Relaxed structures: P63/mmc TaS2(0001) on Fm-3m VN(100)

7 cells of TaS2(0001) on 8 of VN(100), with [1-100] along [011]; the film is strained by +0.8% and −0.3% in the plane and −0.2% along its normal. The learned potential PET-MAD placed the film on the substrate, for up to three pairs of terminations. DFT then relaxed up to 6 Å on each side of the interface, with the rest of the substrate held and the rest of the film rigid, and the same atoms of each slab alone.

The strained slab of P63/mmc TaS2(0001) alone (28 S and 14 Ta atoms), relaxed in r2SCAN+rVV10:
42
Lattice="-5.7975 0 0 -2.8987 -11.595 0 0 0 22.4" pbc="T T F"
S -5.676 -11.421 6.612
S -2.776 -9.764 6.612
S -5.676 -8.108 6.612
S -2.777 -6.451 6.612
S -5.675 -4.795 6.612
S -2.777 -3.139 6.612
S -5.676 -1.483 6.612
Ta -7.607 -11.421 8.167
Ta -4.706 -9.767 8.167
Ta -7.604 -8.109 8.167
Ta -4.706 -6.452 8.167
Ta -1.808 -4.795 8.167
Ta -4.707 -3.14 8.167
Ta -1.805 -1.482 8.167
S -5.678 -11.421 9.714
S -2.779 -9.765 9.715
S -5.678 -8.109 9.714
S -2.779 -6.452 9.714
S -5.677 -4.796 9.715
S -2.78 -3.139 9.715
S -5.678 -1.483 9.716
S -3.736 -11.418 12.684
S -6.634 -9.762 12.684
S -3.736 -8.105 12.684
S -6.634 -6.449 12.684
S -3.736 -4.792 12.684
S -0.837 -3.136 12.684
S -3.736 -1.479 12.684
Ta -7.606 -11.42 14.226
Ta -4.707 -9.764 14.226
Ta -7.606 -8.107 14.226
Ta -4.707 -6.451 14.226
Ta -1.808 -4.795 14.226
Ta -4.707 -3.138 14.226
Ta -1.808 -1.482 14.226
S -3.738 -11.418 15.784
S -6.637 -9.762 15.784
S -3.738 -8.106 15.784
S -6.637 -6.449 15.784
S -3.738 -4.793 15.784
S -0.839 -3.136 15.784
S -3.738 -1.48 15.784
